Relaxed point defects in ZrEr2Ni2 (R-3)

Each is one defect in a periodic cell, named by the atoms that it adds and removes. Nearby atoms may have rearranged, and its site needn't be the most stable one. Unless it was free, the lattice is the bulk crystal's, which may come from another functional.

One interstitial H atom (Er6HNi6Zr3), relaxed in r2SCAN with the lattice free:
16
Lattice="-4.0895 2.3611 5.2019 -4.0895 -2.3611 -5.2019 0 -4.7221 5.2019" pbc="T T T"
Zr -4.115 -2.373 -2.129
Zr -0.025 -0.012 0.004
Er -3.177 -4.202 1.152
Er -6.168 -2.27 1.152
Er -3 -0.646 1.152
Ni -5.658 -5.359 1.573
Ni -0.757 -2.216 1.573
Ni -5.929 0.457 1.573
H -4.115 -2.373 2.605
Ni -2.3 -5.202 3.638
Ni -7.472 -2.53 3.638
Ni -2.572 0.614 3.638
Er -5.23 -4.099 4.059
Er -2.062 -2.475 4.059
Er -5.053 -0.543 4.059
Zr -4.115 -2.373 7.34
